Relaxed structures: R-3m Ti5Al2C3(0001) on P63mc AlN(10-10)

10 cells of Ti5Al2C3(0001) on 5 of AlN(10-10), with [4-510] along [2-423]; the film is strained by −0.4% and −4.6% in the plane and +1.5% along its normal. The learned potential PET-MAD placed the film on the substrate, for up to three pairs of terminations. DFT then relaxed up to 6 Å on each side of the interface, with the rest of the substrate held and the rest of the film rigid, and the same atoms of each slab alone.

The interface (90 Al, 30 C, 70 N and 50 Ti atoms), relaxed in r2SCAN+rVV10:
240
Lattice="-6.2031 4.9718 0 -3.1016 -9.9436 0 0 0 48" pbc="T T F"
N -6.205 -6.856 7.431
N -3.103 -6.856 7.431
N -6.205 -1.884 7.431
N -3.103 -1.884 7.431
N -6.205 3.088 7.431
Al -6.206 -5.106 7.627
Al -3.104 -5.106 7.627
Al -6.206 -0.134 7.627
Al -3.104 -0.134 7.627
Al -6.206 4.838 7.627
Al -4.653 -7.439 8.197
Al -7.755 -2.468 8.197
Al -4.653 -2.468 8.197
Al -1.552 -2.468 8.197
Al -4.653 2.504 8.197
N -7.757 -4.367 8.26
N -4.655 -4.367 8.26
N -1.553 -4.367 8.26
N -4.655 0.605 8.26
N -1.553 0.605 8.26
N -4.654 -6.879 10.07
Al -7.755 -4.994 10.106
Al -4.654 -4.994 10.106
N -7.755 -1.907 10.07
N -4.654 -1.907 10.07
N -1.552 -1.907 10.07
Al -7.755 -0.022 10.106
Al -4.654 -0.022 10.106
Al -1.552 -0.023 10.106
N -4.654 3.065 10.07
N -3.103 -9.357 10.956
Al -6.204 -7.454 10.952
Al -3.103 -7.454 10.952
N -6.205 -4.386 10.956
N -3.103 -4.386 10.956
Al -6.204 -2.482 10.952
Al -3.103 -2.482 10.952
N -6.205 0.586 10.956
N -3.103 0.586 10.956
Al -6.204 2.49 10.952
N -6.203 -6.878 12.751
N -3.102 -6.878 12.751
Al -6.203 -4.98 12.751
Al -3.102 -4.98 12.751
N -6.203 -1.906 12.751
N -3.102 -1.906 12.751
Al -6.203 -0.008 12.751
Al -3.102 -0.008 12.751
N -6.203 3.066 12.751
Al -6.203 4.963 12.751
Al -4.652 -7.466 13.646
N -7.754 -4.392 13.646
N -4.652 -4.392 13.646
N -1.551 -4.392 13.646
Al -7.754 -2.494 13.646
Al -4.652 -2.494 13.646
Al -1.551 -2.494 13.646
N -4.652 0.58 13.646
N -1.551 0.58 13.646
Al -4.652 2.478 13.646
N -4.652 -6.878 15.437
Al -7.754 -4.98 15.437
Al -4.652 -4.98 15.437
N -7.754 -1.906 15.437
N -4.652 -1.906 15.437
N -1.551 -1.906 15.437
Al -7.754 -0.008 15.437
Al -4.652 -0.008 15.437
Al -1.551 -0.008 15.437
N -4.652 3.066 15.437
N -3.102 -9.364 16.332
Al -3.102 -7.466 16.332
N -6.203 -4.392 16.332
N -3.102 -4.392 16.332
Al -6.203 -2.494 16.332
Al -3.102 -2.494 16.332
N -6.203 0.58 16.332
N -3.102 0.58 16.332
Al -6.203 2.478 16.332
Al -3.102 2.478 16.332
N -6.203 -6.878 18.123
N -3.102 -6.878 18.123
Al -6.203 -4.98 18.123
Al -3.102 -4.98 18.123
N -6.203 -1.906 18.123
N -3.102 -1.906 18.123
Al -6.203 -0.008 18.123
Al -3.102 -0.008 18.123
N -6.203 3.066 18.123
Al -6.203 4.963 18.123
Al -4.652 -7.466 19.018
N -7.754 -4.392 19.018
N -4.652 -4.392 19.018
N -1.551 -4.392 19.018
Al -7.754 -2.494 19.018
Al -4.652 -2.494 19.018
Al -1.551 -2.494 19.018
N -4.652 0.58 19.018
N -1.551 0.58 19.018
Al -4.652 2.478 19.018
N -4.649 -6.874 20.805
Al -7.752 -4.979 20.819
Al -4.648 -4.976 20.82
N -7.751 -1.908 20.805
N -4.648 -1.907 20.803
N -1.546 -1.906 20.794
Al -7.749 -0.011 20.82
Al -4.648 -0.008 20.823
Al -1.551 -0.009 20.816
N -4.65 3.067 20.801
N -3.103 -9.363 21.723
Al -3.099 -7.469 21.689
N -6.201 -4.39 21.729
N -3.094 -4.396 21.73
Al -6.197 -2.492 21.691
Al -3.091 -2.497 21.681
N -6.201 0.573 21.733
N -3.097 0.584 21.727
Al -6.203 2.466 21.678
Al -3.101 2.474 21.686
N -3.076 -1.868 23.442
N -6.218 3.056 23.445
N -6.192 -6.881 23.467
N -3.084 -6.882 23.482
Al -6.18 -4.994 23.533
Al -3.093 -4.979 23.544
N -6.206 -1.879 23.474
Al -3.087 0.015 23.546
Al -6.214 4.932 23.517
Al -6.211 0.017 23.56
Al -4.628 -2.423 24.334
Al -4.637 -7.484 24.363
N -7.758 -4.488 24.428
N -4.642 -4.311 24.394
Al -7.738 -2.57 24.359
Al -1.557 -2.488 24.39
N -4.638 0.62 24.446
Al -4.666 2.525 24.386
N -1.565 -4.387 24.463
N -1.53 0.573 24.455
Al -7.82 -5.011 26.328
Al -4.57 -4.211 26.312
Al -1.54 -4.542 26.417
Al -1.534 0.324 26.404
Al -4.589 0.527 26.382
Al -2.924 -7.07 26.716
Al -5.455 -6.734 26.726
Al -6.619 -2.189 26.722
Al -3.265 -1.811 26.685
Al -6.307 2.683 26.718
Ti -4.666 -5.056 28.84
Ti -7.474 -3.941 28.841
Ti -3.138 -0.027 28.775
Ti -5.962 0.958 28.814
Ti -3.851 2.955 28.833
Ti -4.105 -7.992 28.892
Ti -2.474 -3.05 28.873
Ti -5.228 -2.031 28.9
Ti -8.06 -1.018 28.902
Ti -0.362 -0.939 28.886
C -2.928 -9.277 30.034
C -3.552 -6.335 30.04
C -6.357 -5.335 29.97
C -4.151 -3.369 30.029
C -2.013 -1.345 30.011
C -4.784 -0.354 29.999
C -2.669 1.642 30.006
C -5.451 2.635 30.033
C -1.366 -4.339 30.068
C -6.935 -2.343 30.055
Ti -2.416 -7.644 31.198
Ti -5.238 -6.657 31.174
Ti -8.007 -5.648 31.178
Ti -3.038 -4.677 31.201
Ti -5.823 -3.695 31.177
Ti -0.88 -2.662 31.193
Ti -3.653 -1.684 31.186
Ti -6.431 -0.69 31.196
Ti -1.516 0.316 31.184
Ti -4.302 1.298 31.166
Al -4.114 -7.989 33.484
Al -1.943 -6 33.484
Al -4.735 -5.006 33.484
Al -7.526 -4.011 33.484
Al -2.564 -3.017 33.484
Al -5.355 -2.022 33.484
Al -0.392 -1.028 33.484
Al -3.184 -0.034 33.484
Al -5.975 0.961 33.484
Al -3.804 2.949 33.484
Ti -2.454 -7.658 35.785
Ti -5.246 -6.664 35.785
Ti -8.037 -5.67 35.785
Ti -3.074 -4.675 35.785
Ti -5.866 -3.681 35.785
Ti -0.903 -2.686 35.785
Ti -3.695 -1.692 35.785
Ti -6.486 -0.698 35.785
Ti -1.524 0.297 35.785
Ti -4.315 1.291 35.785
C -2.959 -9.315 36.893
C -3.579 -6.332 36.893
C -6.37 -5.338 36.893
C -1.408 -4.343 36.893
C -4.199 -3.349 36.893
C -6.991 -2.355 36.893
C -2.028 -1.36 36.893
C -4.82 -0.366 36.893
C -2.648 1.623 36.893
C -5.44 2.617 36.893
Ti -4.091 -7.989 38.192
Ti -1.92 -6 38.192
Ti -4.711 -5.006 38.192
Ti -7.503 -4.012 38.192
Ti -2.54 -3.017 38.192
Ti -5.332 -2.023 38.192
Ti -0.369 -1.029 38.192
Ti -3.161 -0.034 38.192
Ti -5.952 0.96 38.192
Ti -3.781 2.949 38.192
C -2.43 -7.658 39.523
C -5.221 -6.664 39.523
C -8.013 -5.669 39.523
C -3.05 -4.675 39.523
C -5.841 -3.681 39.523
C -0.879 -2.686 39.523
C -3.67 -1.692 39.523
C -6.462 -0.698 39.523
C -1.499 0.297 39.523
C -4.291 1.291 39.523
Ti -2.934 -9.315 40.624
Ti -3.554 -6.332 40.624
Ti -6.346 -5.338 40.624
Ti -1.383 -4.343 40.624
Ti -4.174 -3.349 40.624
Ti -6.966 -2.355 40.624
Ti -2.003 -1.36 40.624
Ti -4.795 -0.366 40.624
Ti -2.624 1.623 40.624
Ti -5.415 2.617 40.624

The strained slab of R-3m Ti5Al2C3(0001) alone (20 Al, 30 C and 50 Ti atoms), relaxed in r2SCAN+rVV10:
100
Lattice="-6.2031 4.9718 0 -3.1016 -9.9436 0 0 0 28" pbc="T T F"
Al -5.14 -6.697 6.99
Al -7.931 -5.702 6.99
Al -2.969 -4.708 6.99
Al -5.76 -3.714 6.99
Al -8.552 -2.719 6.99
Al -3.589 -1.725 6.99
Al -6.38 -0.73 6.99
Al -1.418 0.264 6.99
Al -4.209 1.258 6.99
Al -7.001 2.253 6.99
Ti -4.022 -8.023 9.237
Ti -4.642 -5.04 9.237
Ti -7.434 -4.045 9.237
Ti -2.471 -3.051 9.237
Ti -5.263 -2.057 9.237
Ti -8.054 -1.062 9.237
Ti -3.092 -0.068 9.237
Ti -5.883 0.926 9.237
Ti -3.712 2.915 9.237
Ti -6.503 3.91 9.237
C -3.51 -6.366 10.415
C -6.301 -5.371 10.415
C -9.092 -4.377 10.415
C -4.13 -3.383 10.415
C -6.921 -2.388 10.415
C -1.959 -1.394 10.415
C -4.75 -0.4 10.415
C -7.542 0.595 10.415
C -2.579 1.589 10.415
C -5.371 2.583 10.415
Ti -5.172 -6.7 11.569
Ti -7.963 -5.705 11.569
Ti -3.001 -4.711 11.569
Ti -5.792 -3.716 11.569
Ti -8.584 -2.722 11.569
Ti -3.621 -1.728 11.569
Ti -6.412 -0.733 11.569
Ti -1.45 0.261 11.569
Ti -4.241 1.255 11.569
Ti -7.033 2.25 11.569
Al -4.06 -8.03 13.864
Al -1.889 -6.042 13.864
Al -4.681 -5.047 13.864
Al -7.472 -4.053 13.864
Al -2.509 -3.058 13.864
Al -5.301 -2.064 13.864
Al -0.338 -1.07 13.864
Al -3.13 -0.075 13.864
Al -5.921 0.919 13.864
Al -3.75 2.908 13.864
Ti -5.191 -6.706 16.164
Ti -7.983 -5.711 16.164
Ti -3.02 -4.717 16.164
Ti -5.812 -3.722 16.164
Ti -8.603 -2.728 16.164
Ti -3.641 -1.734 16.164
Ti -6.432 -0.739 16.164
Ti -1.47 0.255 16.164
Ti -4.261 1.249 16.164
Ti -7.052 2.244 16.164
C -3.525 -6.374 17.273
C -6.316 -5.379 17.273
C -9.108 -4.385 17.273
C -4.145 -3.391 17.273
C -6.937 -2.396 17.273
C -1.974 -1.402 17.273
C -4.765 -0.407 17.273
C -7.557 0.587 17.273
C -2.594 1.581 17.273
C -5.386 2.576 17.273
Ti -4.037 -8.031 18.571
Ti -4.657 -5.048 18.571
Ti -7.449 -4.053 18.571
Ti -2.486 -3.059 18.571
Ti -5.278 -2.065 18.571
Ti -8.069 -1.07 18.571
Ti -3.106 -0.076 18.571
Ti -5.898 0.919 18.571
Ti -3.727 2.907 18.571
Ti -6.518 3.902 18.571
C -5.167 -6.705 19.903
C -7.958 -5.711 19.903
C -2.996 -4.717 19.903
C -5.787 -3.722 19.903
C -8.579 -2.728 19.903
C -3.616 -1.734 19.903
C -6.408 -0.739 19.903
C -1.445 0.255 19.903
C -4.237 1.25 19.903
C -7.028 2.244 19.903
Ti -3.5 -6.374 21.003
Ti -6.291 -5.379 21.003
Ti -9.083 -4.385 21.003
Ti -4.12 -3.391 21.003
Ti -6.912 -2.396 21.003
Ti -1.949 -1.402 21.003
Ti -4.741 -0.408 21.003
Ti -7.532 0.587 21.003
Ti -2.57 1.581 21.003
Ti -5.361 2.576 21.003
